Relaxed structures: amorphous SiO2/HfO2 with an oxide layer of 75% Sr and 25% Be

Each slab has the added oxide between SiO2 below and HfO2 above. Learned potentials melted, quenched and relaxed it. DFT then relaxed only its middle, for up to 12 steps.

A slab (Be2Hf24O104Si24Sr6), relaxed in r2SCAN:
160
Lattice="10.5 0 0 0 10.5 0 0 0 29" pbc="T T F"
O 6.786 10.088 5.468
O 1.712 0.873 5.596
O 9.535 0.22 5.673
O 4.285 0.281 5.661
O 4.627 8.132 5.727
O 7.779 2.079 6.027
O 3.583 2.873 6.02
O 4.343 5.45 5.975
O 2.183 6.984 6.043
Si 5.308 9.598 6.079
Si 8.001 0.454 6.206
Si 3.167 1.306 6.229
Si 0.483 0.132 6.408
Si 3.774 6.914 6.439
O 9.868 6.897 6.352
O 8.024 4.979 6.619
O 0.832 9.074 6.681
Si 4.42 4.039 6.803
Si 0.841 7.464 6.83
Si 7.532 3.424 6.951
O 5.934 3.531 7.009
Si 8.569 6.41 7.242
O 7.524 7.674 7.484
O 5.565 9.463 7.676
O 7.997 10.326 7.735
O 3.092 1.121 7.834
O 0.487 0.898 7.855
O 3.866 6.94 8.083
Si 7.041 9.083 8.237
O 8.294 2.97 8.303
O 3.903 4.361 8.317
O 1.005 6.893 8.354
Si 1.804 0.98 8.799
O 9.058 6.115 8.752
Si 3.947 5.738 9.19
Si 10.326 6.874 9.44
O 1.543 2.43 9.499
O 9.922 8.416 9.641
O 7.107 8.795 9.799
Si 8.05 3.261 9.938
O 5.316 6.073 9.973
O 2.104 10.439 9.977
O 6.53 3.898 10.057
Sr 5.242 1.555 10.235
O 2.795 5.601 10.305
O 4.805 9.861 10.46
O 7.804 1.917 10.79
O 8.988 4.241 10.811
O 0.429 6.35 10.824
O 9.313 0.046 10.888
Si 5.979 5.083 11.046
Si 6.079 9.153 11.025
Si 1.768 2.66 11.071
Si 9.828 9.062 11.111
O 3.37 2.796 11.248
Si 1.651 5.496 11.457
O 1.052 3.978 11.615
Si 1.869 10.419 11.618
O 0.797 9.198 11.806
Si 8.255 0.754 11.905
O 1.194 1.41 11.928
O 7.207 5.745 11.913
O 6.887 10.339 11.911
O 5.815 7.998 12.094
O 8.903 8.17 12.061
O 4.947 4.599 12.155
Si 8.583 4.778 12.355
Si 4.219 3.212 12.659
O 2.996 10.147 12.663
O 5.252 2.031 12.755
Be 6.744 7.106 12.832
O 2.139 5.845 12.938
O 9.593 5.87 12.998
O 8.837 0.911 13.365
O 8.323 3.647 13.383
Si 9.11 7.365 13.507
Sr 5.106 10.344 13.7
O 3.173 3.545 13.797
Sr 2.025 8.114 13.766
Be 2.327 4.769 14.148
O 7.594 7.278 14.058
Sr 10.475 2.831 14.313
O 10.161 8.108 14.396
O 4.311 8.367 14.674
O 1.52 4.659 15.429
Sr 9.508 10.09 15.484
O 0.696 1.224 15.895
O 1.957 8.019 16.074
Hf 3.915 8.159 16.472
Sr 6.716 4.502 17.039
O 5.375 6.79 17.111
O 5.44 9.676 17.285
O 8.055 2.342 17.38
O 5.375 2.41 17.356
Hf 1.685 4.545 17.42
O 2.688 2.714 17.532
O 8.047 6.593 17.482
O 7.999 9.77 17.498
O 2.901 9.859 17.524
O 2.941 6.343 17.562
O 0.268 9.605 17.573
Hf 1.468 0.952 17.66
Hf 6.625 0.967 17.91
O 0.13 3.434 17.92
Hf 6.746 8.082 17.916
O 0.361 6.071 17.987
Hf 1.334 7.88 18.009
Hf 9.188 2.687 19.001
Hf 4.111 2.765 18.986
O 5.258 4.532 18.993
O 10.473 1.05 19.093
Hf 4.195 6.182 19.127
Hf 9.192 6.36 19.079
Hf 9.383 9.795 19.098
Hf 4.083 9.839 19.181
O 5.232 8.045 19.326
O 5.292 0.965 19.414
O 2.743 1.001 19.544
O 2.725 4.547 19.475
O 8.302 4.521 19.459
O 10.369 8.045 19.461
O 2.677 8.088 19.543
O 7.931 0.961 19.56
O 7.901 8.064 19.586
O 3.875 2.779 21.213
O 9.126 2.775 21.209
O 3.876 6.278 21.212
O 9.125 6.274 21.21
O 3.875 9.776 21.212
O 9.124 9.774 21.21
O 1.347 2.775 21.409
O 6.597 2.775 21.407
O 1.347 6.277 21.407
O 6.596 6.275 21.405
O 1.347 9.777 21.408
O 6.596 9.775 21.406
Hf 2.459 1.026 21.696
Hf 7.709 1.025 21.692
Hf 2.46 4.528 21.696
Hf 7.71 4.525 21.692
Hf 2.461 8.027 21.695
Hf 7.709 8.026 21.693
Hf 5.124 2.775 22.797
Hf 10.372 2.775 22.796
Hf 5.123 6.274 22.796
Hf 10.372 6.274 22.796
Hf 5.123 9.774 22.797
Hf 10.373 9.774 22.797
O 1.018 1.024 23.22
O 3.826 1.028 23.17
O 6.268 1.025 23.219
O 9.075 1.028 23.168
O 1.016 4.525 23.218
O 3.826 4.532 23.172
O 6.268 4.524 23.218
O 9.076 4.527 23.169
O 1.018 8.025 23.22
O 3.826 8.028 23.171
O 6.269 8.024 23.216
O 9.075 8.026 23.168

A slab (Be2Hf24O104Si24Sr6), relaxed in r2SCAN:
160
Lattice="10.5 0 0 0 10.5 0 0 0 29" pbc="T T F"
O 10.209 9.089 5.476
O 5.078 9.391 5.541
O 7.659 10.104 5.466
O 9.969 1.146 5.564
O 5.818 1.536 5.581
O 4.571 6.675 5.657
O 2.568 8.235 5.676
O 1.618 2.688 5.827
Si 6.171 0 6.042
O 4.926 4.071 6.028
Si 9.177 10.267 5.997
O 2.42 5.132 6.068
Si 4.148 8.184 6.13
O 7.561 3.459 6.216
Si 1.2 8.951 6.19
O 1.77 10.483 6.202
Si 0.911 1.338 6.332
Si 6.017 2.934 6.42
Si 4.015 5.354 6.445
Si 1.333 4.062 6.661
O 10.188 4.301 6.668
Si 8.727 3.839 7.305
O 0.701 8.116 7.494
O 9.097 10.41 7.636
O 6.209 0.022 7.672
O 4.386 8.223 7.753
O 0.667 1.459 7.932
O 5.759 2.565 7.991
O 4.184 5.686 8.054
O 1.819 3.884 8.183
O 8.077 5.046 8.166
O 8.884 2.545 8.278
Si 9.695 1.157 8.522
Si 5.887 1.155 8.782
Si 4.749 7.035 8.813
O 6.361 6.863 9.024
Si 0.97 7.788 9.029
O 1.115 6.208 9.14
Si 1.35 4.664 9.518
Si 7.47 5.763 9.491
O 4.601 0.649 9.622
O 2.227 8.53 9.746
O 10.255 8.474 9.809
O 6.997 1.451 9.932
O 9.519 0.782 10.092
O 10.485 4.113 10.171
O 8.551 6.687 10.307
O 4.264 6.899 10.353
O 7.663 9.209 10.384
O 2.582 4.69 10.605
O 7.008 4.766 10.642
Si 8.889 8.256 10.613
Si 8.214 1.28 10.958
Si 3.919 0.599 11.089
O 2.571 1.356 11.236
Si 3.359 5.927 11.286
Si 2.4 8.616 11.363
O 3.791 9.474 11.53
O 8.87 2.594 11.697
Si 9.898 3.889 11.693
Be 7.659 5.382 11.915
O 2.39 7.057 11.946
Sr 6.178 8.718 12.098
O 4.991 1.169 12.246
O 9.267 8.372 12.238
O 1.25 9.279 12.245
O 7.559 0.623 12.364
O 9.06 5.048 12.44
O 4.223 5.172 12.44
O 0.626 3.642 12.667
O 6.738 6.24 12.838
Sr 2.806 2.806 12.971
Si 10.459 8.957 13.181
Si 6.255 1.063 13.291
Si 5.283 5.953 13.447
O 4.755 7.462 13.693
O 6.514 2.491 14.018
O 10.142 10.293 14.024
Sr 9.555 2.031 14.314
O 0.191 7.951 14.443
O 5.99 10.381 14.356
Sr 0.677 5.542 14.498
O 5.301 5.121 14.826
Be 3.751 7.722 14.849
O 1.268 3.002 14.938
O 2.826 6.549 15.192
O 3.494 1.272 15.56
Hf 6.051 3.355 15.763
Sr 6.785 7.641 15.892
O 4.308 8.674 15.876
Hf 10.201 9.356 16.035
Hf 4.846 0.012 16.261
O 8.977 0.485 16.272
O 7.701 4.236 16.373
Hf 2.282 2.642 16.472
O 4.169 3.62 16.548
Hf 3.696 5.543 16.654
O 6.233 1.674 16.813
O 8.962 8.123 16.768
O 1.7 4.764 16.969
O 5.523 6.154 17.332
O 1.232 9.086 17.305
O 6.535 9.58 17.397
O 0.992 1.687 17.512
Hf 7.834 0.724 17.903
O 4.036 10.243 18.204
Hf 8.222 4.385 18.275
O 8.821 2.553 18.531
O 9.733 5.621 18.479
O 3.363 5.469 18.696
O 9.433 0.072 18.948
Hf 1.239 5.402 18.884
Hf 2.38 9.127 18.88
Hf 5.593 9.269 19.206
Hf 0.144 1.655 19.253
Hf 5.188 6.064 19.317
O 4.071 7.889 19.288
Sr 9.368 8.13 19.312
O 6.641 4.489 19.418
O 1.38 7.384 19.609
O 6.766 0.311 19.702
O 1.205 3.639 19.687
O 6.696 7.508 19.653
O 1.577 0.255 19.757
O 0.142 2.116 21.365
O 5.393 2.119 21.369
O 0.147 5.619 21.368
O 5.396 5.617 21.368
O 0.145 9.121 21.368
O 5.396 9.12 21.37
O 2.671 2.118 21.567
O 7.921 2.117 21.565
O 2.675 5.616 21.566
O 7.924 5.618 21.563
O 2.674 9.118 21.566
O 7.922 9.118 21.572
Hf 1.56 0.367 21.851
Hf 6.811 0.368 21.855
Hf 1.56 3.868 21.852
Hf 6.81 3.868 21.852
Hf 1.562 7.367 21.852
Hf 6.811 7.367 21.854
Hf 4.146 2.117 22.956
Hf 9.397 2.116 22.953
Hf 4.148 5.616 22.955
Hf 9.397 5.616 22.953
Hf 4.148 9.118 22.955
Hf 9.4 9.117 22.956
O 0.196 0.368 23.325
O 5.444 0.369 23.327
O 0.193 3.867 23.323
O 5.443 3.866 23.325
O 0.195 7.369 23.324
O 5.444 7.366 23.326
O 3.002 0.368 23.378
O 8.254 0.369 23.38
O 3.001 3.868 23.381
O 8.252 3.868 23.376
O 3.004 7.368 23.377
O 8.253 7.365 23.38

A slab (Be2Hf24O104Si24Sr6), relaxed in r2SCAN:
160
Lattice="10.5 0 0 0 10.5 0 0 0 29" pbc="T T F"
O 7.376 3.233 5.066
O 6.539 0.26 5.475
Si 7.037 1.801 5.852
O 9.09 5.178 5.967
O 6.461 5.6 6.021
Si 7.638 4.477 6.107
O 8.537 1.467 6.379
O 10.352 9.984 6.436
O 4.227 7.091 6.48
O 6.605 8.215 6.539
O 5.668 2.308 6.591
O 0.634 2.072 6.66
O 10.481 7.232 6.695
Si 6.073 9.755 6.691
Si 5.798 6.813 6.85
O 4.453 9.65 6.828
Si 9.944 0.983 6.966
O 2.06 8.692 6.962
O 3.15 3.108 7.057
O 0.946 4.693 7.068
Si 10.15 5.696 7.092
Si 0.469 8.68 7.212
Si 3.575 8.362 7.298
Si 1.544 3.213 7.397
O 7.687 3.846 7.605
Si 4.573 2.698 7.717
O 6.627 10.364 8.107
O 5.784 6.479 8.457
O 9.738 0.863 8.567
O 5.279 3.87 8.632
O 9.519 5.755 8.585
O 4.537 1.378 8.673
O 0.088 8.867 8.794
O 3.736 7.984 8.887
O 1.504 2.949 8.985
Si 6.876 3.673 8.99
Si 5.978 0.838 9.239
O 6.972 2.116 9.47
Si 9.571 9.941 9.512
O 8.24 9.071 9.643
Si 4.84 7.079 9.653
O 7.641 4.629 10.023
Si 9.074 5.434 10.095
Sr 1.897 0.462 10.423
Si 1.08 3.505 10.533
O 5.988 0.08 10.645
O 10.307 4.527 10.615
O 4.108 6.053 10.619
O 5.606 8.037 10.674
Be 8.329 8.157 10.866
O 10.162 10.312 10.932
O 2.44 4.23 11.025
O 8.838 6.696 11.056
O 0.726 2.267 11.438
O 5.094 3.855 11.579
Si 3.789 4.829 11.625
Si 6.163 9.241 11.575
O 3.511 1.046 11.887
O 7.565 8.692 12.101
Sr 9.022 1.597 12.207
O 7.652 3.745 12.54
Si 6.163 3.384 12.727
Si 4.696 0.768 12.909
O 6.071 1.738 12.893
O 5.29 9.725 12.891
O 3.48 5.165 13.228
Sr 8.046 6.42 13.473
O 9.21 0.301 14.112
O 5.505 3.92 14.15
O 5.646 6.513 14.274
O 4.234 1.025 14.486
Si 4.617 5.28 14.465
O 1.556 0.831 14.753
O 8.307 8.285 14.957
Be 10.464 0.839 15.064
Sr 1.914 3.386 15.335
Si 8.734 9.789 15.318
O 9.993 2.406 15.417
Sr 5.751 8.575 15.407
Si 2.95 0.499 15.478
Sr 6.131 2.229 15.912
O 3.844 5.059 15.901
O 3.553 9.591 16.04
O 7.838 4.142 16.145
O 0.054 4.834 16.083
O 10.177 10.093 16.149
O 7.402 10.419 16.119
Si 9.405 3.672 16.224
O 3.102 1.471 16.81
O 5.591 6.27 17.753
O 2.081 6.383 17.827
O 5.627 1 17.916
O 9.482 3.488 17.877
O 5.538 3.711 17.884
O 2.097 3.815 17.865
O 5.542 8.992 17.892
Hf 3.817 5.16 18.04
O 9.022 6.066 18.029
O 8.905 8.879 18.043
O 8.944 0.949 18.095
Hf 7.227 5.087 18.126
O 1.966 9.379 18.112
Hf 3.869 10.289 18.069
Hf 0.407 5.187 18.196
Hf 0.052 10.145 18.159
Hf 7.279 10.312 18.319
O 0.559 1.327 19.279
Hf 5.536 7.667 19.447
Hf 2.061 7.781 19.418
O 3.68 1.331 19.487
Hf 5.513 2.411 19.451
Hf 9.091 2.363 19.5
Hf 2.101 2.598 19.492
Hf 8.997 7.55 19.512
O 3.805 6.57 19.572
O 7.209 6.504 19.689
O 0.358 6.613 19.672
O 7.249 1.326 19.796
O 7.408 3.837 19.752
O 0.355 3.885 19.928
O 3.832 3.894 19.866
O 0.194 9.076 19.932
O 3.841 9.103 19.875
O 7.229 9.05 19.948
O 2.054 2.716 21.576
O 5.548 2.717 21.575
O 9.05 2.722 21.57
O 2.048 7.968 21.573
O 5.556 7.969 21.571
O 9.047 7.97 21.573
O 2.053 5.242 21.768
O 5.551 5.244 21.765
O 9.05 5.245 21.766
O 2.05 10.492 21.773
O 5.553 10.493 21.767
O 9.051 10.498 21.758
Hf 0.3 4.131 22.056
Hf 3.801 4.128 22.061
Hf 7.299 4.129 22.056
Hf 0.298 9.38 22.057
Hf 3.8 9.38 22.056
Hf 7.303 9.377 22.055
Hf 2.05 1.466 23.16
Hf 5.552 1.462 23.158
Hf 9.05 1.464 23.152
Hf 2.051 6.714 23.156
Hf 5.552 6.714 23.156
Hf 9.05 6.714 23.157
O 0.299 2.757 23.527
O 3.8 2.755 23.535
O 7.299 2.754 23.526
O 0.295 8.007 23.529
O 3.801 8.007 23.525
O 7.3 8.006 23.532
O 0.296 0.316 23.583
O 3.802 0.315 23.584
O 7.305 0.313 23.581
O 0.3 5.566 23.582
O 3.802 5.566 23.584
O 7.299 5.563 23.583

A slab (Be2Hf24O104Si24Sr6), relaxed in r2SCAN:
160
Lattice="10.5 0 0 0 10.5 0 0 0 29" pbc="T T F"
O 6.931 1.698 5.292
O 6.355 4.455 5.521
O 7.755 9.486 5.516
O 8.863 3.273 5.641
O 6.727 7.056 5.791
Si 7.271 3.165 5.936
O 9.401 7.14 5.879
Si 6.895 0.259 6.093
O 0.881 2.665 6.129
O 5.298 10.439 6.096
O 4.234 6.1 6.206
Si 8.002 7.991 6.178
Si 5.842 5.8 6.337
O 1.516 6.285 6.344
O 3.029 1.208 6.713
O 3.01 3.944 6.736
Si 10.006 3.238 6.778
Si 2.876 5.554 6.929
Si 10.464 6.344 6.885
Si 2.219 2.569 7.048
O 10.113 4.796 7.224
Si 4.367 0.51 7.299
O 7.133 3.147 7.548
O 7.339 0.576 7.652
O 8.03 8.326 7.762
O 6.109 5.636 7.924
O 9.803 2.257 8.096
O 5.075 1.674 8.201
O 10.271 7.116 8.309
O 4.183 9.731 8.261
Si 6.678 1.872 8.419
O 2.779 5.827 8.529
O 1.797 2.549 8.627
Si 8.895 7.682 8.967
Si 0.351 2.28 9.327
Si 6.35 5.895 9.477
O 7.707 6.77 9.681
Si 3.296 6.63 9.842
O 2.858 8.197 9.831
Si 3.652 9.605 9.794
O 7.183 1.888 9.94
O 0.219 0.812 10.03
O 4.957 6.635 9.997
O 9.375 8.596 10.186
O 2.823 0.409 10.283
O 0.171 3.419 10.414
O 6.584 4.696 10.521
O 4.879 9.516 10.866
O 2.618 5.941 11.125
O 2.704 3.046 11.275
Be 1.346 3.775 11.284
Si 2.743 1.486 11.527
Si 7.492 1.657 11.522
Si 10.46 0.671 11.625
Si 9.761 8.293 11.749
O 9.031 1.376 11.882
O 0.46 7.21 11.876
O 6.63 0.418 12.065
Si 7.136 4.503 12.071
O 8.711 4.897 12.168
O 10.423 9.694 12.242
Sr 6.199 7.566 12.271
Si 5.12 10.377 12.264
O 1.316 1.257 12.375
O 6.957 2.921 12.361
Si 1.638 6.234 12.422
O 4.024 1.069 12.458
O 0.862 4.71 12.522
O 8.494 7.983 12.651
O 6.282 5.346 13.123
Si 9.836 4.657 13.332
O 5.16 9.343 13.449
O 2.395 6.523 13.755
O 9.665 3.221 14.023
O 9.95 5.799 14.448
Sr 1.818 2.116 14.945
Sr 9.174 8.013 14.998
O 2.499 10.428 15.286
Sr 5.758 4.471 15.35
Be 9.282 3.354 15.542
Sr 5.284 10.055 15.696
Sr 1.56 5.779 15.874
O 3.782 3.205 15.972
O 0.838 8.305 16.115
O 7.188 8.521 16.122
O 7.852 3.378 16.179
Si 2.243 9.156 16.176
O 0.116 3.42 16.338
O 3.595 8.24 16.265
O 5.645 1.589 17.801
O 5.633 4.17 17.814
O 2.133 9.524 17.837
O 2.115 1.692 17.886
O 2.16 4.251 17.92
O 9.204 6.94 17.853
O 9.193 9.493 17.902
Hf 3.871 3.039 17.996
O 5.599 6.903 17.996
O 5.524 9.432 18.005
O 9.16 1.901 18.114
Hf 7.281 2.858 18.053
O 2.09 6.944 18.102
Hf 7.35 8.328 18.056
Hf 0.517 2.937 18.22
Hf 0.332 8.303 18.297
Hf 3.93 8.162 18.355
O 7.62 4.477 19.264
O 0.193 4.533 19.426
Hf 5.689 5.536 19.433
Hf 2.167 0.403 19.504
Hf 5.599 0.366 19.494
Hf 9.126 0.378 19.475
Hf 2.164 5.548 19.515
Hf 9.111 5.812 19.535
O 3.932 4.456 19.616
O 7.384 9.768 19.605
O 0.424 9.753 19.711
O 3.81 9.677 19.765
O 3.888 1.74 19.857
O 7.288 1.762 19.918
O 7.385 6.987 19.922
O 0.461 1.75 19.971
O 3.889 6.917 19.977
O 0.328 7.051 19.972
O 2.128 0.598 21.614
O 5.63 0.599 21.613
O 9.126 0.593 21.611
O 2.122 5.847 21.611
O 5.628 5.849 21.609
O 9.131 5.842 21.609
O 2.128 3.124 21.802
O 5.628 3.125 21.8
O 9.127 3.119 21.805
O 2.128 8.373 21.803
O 5.627 8.375 21.8
O 9.129 8.37 21.802
Hf 0.378 2.005 22.094
Hf 3.877 2.008 22.095
Hf 7.376 2.006 22.096
Hf 0.377 7.253 22.095
Hf 3.876 7.259 22.092
Hf 7.377 7.257 22.09
Hf 2.127 4.591 23.193
Hf 5.628 4.592 23.19
Hf 9.128 4.59 23.194
Hf 2.128 9.84 23.195
Hf 5.629 9.842 23.194
Hf 9.128 9.839 23.194
O 0.375 0.63 23.566
O 3.878 0.633 23.565
O 7.378 0.632 23.57
O 0.379 3.44 23.62
O 3.878 3.442 23.62
O 7.375 3.443 23.62
O 0.375 5.881 23.57
O 3.876 5.883 23.561
O 7.377 5.884 23.561
O 0.378 8.69 23.622
O 3.879 8.691 23.621
O 7.377 8.691 23.617

A slab (Be2Hf24O104Si24Sr6), relaxed in r2SCAN:
160
Lattice="10.5 0 0 0 10.5 0 0 0 29" pbc="T T F"
O 0.493 5.216 5.255
O 2.573 7.153 5.442
O 10.473 7.84 5.697
O 10.097 2.412 5.858
Si 1.056 6.641 5.88
O 5.292 7.533 5.962
O 3.752 9.564 5.995
O 7.954 8.522 6.108
Si 0.107 3.94 6.247
O 7.368 5.939 6.322
Si 3.743 7.962 6.295
O 5.491 1.182 6.461
Si 6.806 7.455 6.578
Si 9.496 8.738 6.65
O 10.063 10.273 6.585
O 2.925 1.389 6.733
Si 4.159 0.345 6.887
O 8.011 1.134 6.994
Si 9.605 1.288 6.966
O 1.523 3.655 6.951
O 6.892 3.44 7.115
O 9.396 4.462 7.184
Si 7.82 4.749 7.348
Si 6.64 1.864 7.392
O 1.114 6.364 7.472
Si 2.595 2.684 7.624
O 3.906 3.559 7.943
O 3.295 7.754 7.859
O 6.683 7.696 8.19
O 9.544 8.254 8.211
O 5.128 5.672 8.411
O 4.412 10.347 8.423
O 10.08 1.79 8.46
Si 2.109 6.927 8.604
O 7.615 5.301 8.866
O 6.284 1.548 8.957
O 2.072 2.208 9.06
Si 4.027 4.717 9.064
Si 6.416 6.373 9.074
O 2.737 5.689 9.428
Si 5.407 0.279 9.621
O 1.27 7.94 9.593
Si 10.109 8.11 9.713
Si 0.648 1.884 9.789
O 6.628 9.82 10.057
O 4.326 4.096 10.519
O 9.766 6.739 10.521
O 9.315 9.308 10.461
O 1.387 0.639 10.647
O 6.244 6.723 10.618
O 10.354 2.877 10.682
O 4.313 0.408 10.79
Sr 7.988 3.121 11.022
Si 7.885 9.792 11.123
Si 2.815 0.685 11.466
O 8.082 0.769 11.715
O 3.155 2.167 12.048
Si 4.264 3.4 12.046
Si 9.704 6.455 12.137
Si 6.819 7.071 12.121
O 7.384 8.609 12.152
Sr 2.555 6.405 12.348
O 5.794 3.187 12.434
O 8.132 6.098 12.372
O 0.023 5.112 12.532
O 2.597 10.042 12.577
Be 9.254 1.139 12.756
O 10.427 7.705 12.895
O 9.292 2.661 13.13
O 3.438 4.347 13.111
O 5.773 6.688 13.223
O 10.002 10.433 13.182
Si 10.104 3.94 13.735
O 3.304 7.88 13.933
Si 10.186 9.075 13.97
Be 2.573 3.445 14.143
Si 2.672 9.346 14.06
O 1.05 3.633 14.404
Sr 6.548 4.499 14.46
O 9.084 4.692 14.719
O 1.173 9.206 14.715
O 9.028 8.614 14.935
O 3.691 10.232 14.957
Sr 5.573 8.307 15.075
O 3.264 2.649 15.243
Hf 4.391 1.27 16.052
O 5.93 2.771 16.119
Sr 9.214 6.627 16.071
O 6.8 6.441 16.211
O 6.07 10.404 16.256
Sr 1.395 3.085 16.968
O 2.794 0.894 17.443
O -0.001 5.247 17.744
O 0.113 0.993 17.789
O 2.626 5.104 17.759
O 2.75 8.267 17.845
O 0.175 8.269 17.864
Hf 6.308 3.085 18.016
O 5.166 4.813 17.958
O 5.624 8.295 18.026
O 5.097 1.358 18.067
Hf 6.464 6.358 18.122
Hf 1.491 9.982 18.119
Hf 6.465 10.264 18.152
Hf 1.55 6.62 18.315
O 7.728 4.479 18.364
O 7.654 1.613 18.478
O 8.255 6.827 18.948
O 8.242 9.766 18.973
Hf 9.412 1.182 19.309
Hf 9.403 4.912 19.333
O 2.684 3.017 19.436
Hf 3.79 4.749 19.436
Hf 3.729 1.364 19.529
Hf 4.08 8.299 19.454
Hf 9.459 8.315 19.473
O 2.747 10.055 19.698
O 10.123 3.057 19.777
O 2.813 6.598 19.85
O 5.259 3.072 19.917
O 5.323 6.564 19.929
O 0.154 10.037 19.917
O 5.314 10.061 19.91
O 0.145 6.554 19.956
O 4.134 1.311 21.575
O 9.385 1.308 21.571
O 4.135 4.814 21.577
O 9.386 4.809 21.567
O 4.134 8.311 21.578
O 9.383 8.308 21.568
O 1.414 1.307 21.774
O 6.664 1.307 21.761
O 1.416 4.806 21.771
O 6.665 4.807 21.762
O 1.415 8.309 21.773
O 6.661 8.305 21.769
Hf 0.302 3.057 22.056
Hf 5.549 3.056 22.052
Hf 0.302 6.557 22.053
Hf 5.547 6.555 22.06
Hf 0.301 10.056 22.056
Hf 5.549 10.057 22.055
Hf 2.888 1.307 23.163
Hf 8.135 1.305 23.153
Hf 2.887 4.807 23.164
Hf 8.137 4.804 23.152
Hf 2.887 8.307 23.165
Hf 8.138 8.303 23.154
O 4.184 3.06 23.529
O 9.433 3.06 23.527
O 4.184 6.558 23.539
O 9.433 6.554 23.524
O 4.186 10.06 23.533
O 9.434 10.053 23.527
O 1.742 3.057 23.588
O 6.991 3.055 23.576
O 1.741 6.558 23.584
O 6.992 6.553 23.582
O 1.743 10.058 23.587
O 6.993 10.058 23.577

A slab (Be2Hf24O104Si24Sr6), relaxed in r2SCAN:
160
Lattice="10.5 0 0 0 10.5 0 0 0 29" pbc="T T F"
O 1.396 0.926 5.364
O 4.021 1.155 5.406
O 2.792 8.955 5.411
O 6.609 2.054 5.56
O 0.823 3.657 5.67
Si 2.76 0.124 5.825
O 9.337 1.757 5.812
O 4.731 3.863 5.935
O 4.261 6.503 5.862
Si 0.438 2.083 6.055
Si 5.057 2.26 6.093
Si 2.963 7.455 6.242
O 1.676 6.366 6.259
O 9.622 5.495 6.471
Si 7.914 2.068 6.565
Si 0.707 5.04 6.608
Si 5.08 5.308 6.66
O 6.716 5.609 6.672
Si 8.201 5.135 7.241
O 8.079 3.522 7.269
O 2.84 0.066 7.444
O 0.707 1.94 7.637
O 5.08 1.998 7.705
O 3.342 8.028 7.719
O 7.493 1.018 7.756
O 5.368 9.921 8.019
O 1.086 4.467 8.121
O 4.499 5.243 8.189
Si 3.788 9.513 8.212
Si 6.01 0.874 8.434
O 8.447 5.785 8.698
Si 0.792 3.009 8.839
O 9.885 2.919 9.645
Si 4.441 5.548 9.738
O 9.555 8.075 9.688
O 6.995 7.626 9.754
O 3.402 9.638 9.773
O 1.925 2.567 9.896
Si 8.443 6.886 9.866
O 6.053 1.153 10.036
O 10.197 0.275 10.142
O 4.386 7.161 10.174
O 5.916 5.347 10.414
O 7.847 9.905 10.481
O 3.332 4.79 10.578
Si 9.38 9.42 10.591
Si 9.77 1.734 10.739
Si 5.903 6.991 10.738
Si 7.114 0.656 11.184
Si 3.019 9.661 11.335
O 8.312 1.787 11.421
O 8.536 6.263 11.385
Si 1.938 2.147 11.465
O 2.76 0.788 11.636
O 1.682 8.819 11.674
O 0.357 2.09 11.928
O 9.664 9.091 12.143
Si 3.171 4.702 12.193
O 6.247 7.201 12.289
O 2.727 3.17 12.394
O 4.172 9.466 12.414
O 6.524 0.282 12.593
O 1.964 5.644 12.596
Si 7.606 6.365 12.757
Si 0.602 8.81 12.915
O 7.181 4.798 13.132
O 4.492 5.009 13.101
Hf 4.578 0.831 13.296
O 5.636 2.626 13.326
O 0.462 7.377 13.644
Si 5.765 4.151 13.725
Sr 9.28 3.063 13.924
Si 1.252 6.012 14.028
O 8.095 7.139 14.024
O 0.839 9.937 13.984
O 3.09 1.547 14.383
O 0.164 4.929 14.527
Sr 7.462 9.557 14.641
O 5.12 0.073 15.036
O 9.447 0.946 15.058
Be 10.362 10.166 15.129
O 2.37 6.186 15.163
O 5.832 4.452 15.333
Sr 4.585 6.96 15.51
Sr 9.191 6.584 16.013
O 9.583 9.035 15.966
Hf 3.63 0.88 16.135
Be 9.613 1.606 16.414
O 6.357 8.274 16.396
O 9.322 3.121 16.503
O 2.046 10.268 16.608
Sr 2.109 4.296 16.686
O 4.071 2.695 16.976
Hf 5.728 4.006 17.339
O 10.155 0.77 17.614
O 4.316 5.344 17.62
O 7.604 4.979 17.802
O 0.29 5.584 17.769
O 3.94 7.938 17.755
O 7.48 10.397 17.805
Hf 9.321 9.366 17.902
O 4.282 10.457 17.916
Hf 5.814 9.105 18.071
Hf 9.57 3.988 18.277
Hf 2.473 9.276 18.289
O 8.362 7.684 18.416
O 0.551 8.384 18.385
O 6.294 2.529 18.585
O 0.932 3.008 18.559
Hf 7.456 1.143 19.423
Hf 0.311 1.363 19.438
Sr 4.003 1.954 19.396
Hf 7.416 6.263 19.434
Hf 4.064 6.495 19.355
Hf 0.779 6.597 19.466
O 5.846 7.614 19.452
O 9.053 2.53 19.575
O 2.067 0.223 19.709
O 2.313 5.265 19.818
O 2.469 7.761 19.777
O 5.702 5.106 19.875
O 9.326 5.413 19.913
O 9.263 10.391 19.88
O 5.919 10.459 19.946
O 0.516 1.155 21.554
O 4.026 1.155 21.556
O 7.515 1.155 21.557
O 0.52 6.406 21.554
O 4.024 6.404 21.555
O 7.518 6.405 21.555
O 0.52 3.875 21.743
O 4.022 3.874 21.745
O 7.524 3.875 21.747
O 0.516 9.126 21.758
O 4.019 9.125 21.755
O 7.514 9.124 21.756
Hf 2.272 4.989 22.032
Hf 5.772 4.992 22.032
Hf 9.271 4.989 22.034
Hf 2.267 10.237 22.038
Hf 5.767 10.242 22.044
Hf 9.264 10.238 22.041
Hf 0.518 2.402 23.137
Hf 4.02 2.403 23.139
Hf 7.52 2.404 23.141
Hf 0.516 7.649 23.144
Hf 4.018 7.65 23.143
Hf 7.514 7.649 23.145
O 2.268 1.103 23.511
O 5.768 1.107 23.52
O 9.265 1.104 23.513
O 2.267 6.35 23.51
O 5.769 6.352 23.514
O 9.268 6.352 23.512
O 2.269 3.545 23.557
O 5.77 3.549 23.558
O 9.272 3.547 23.563
O 2.268 8.793 23.566
O 5.765 8.796 23.573
O 9.264 8.793 23.568
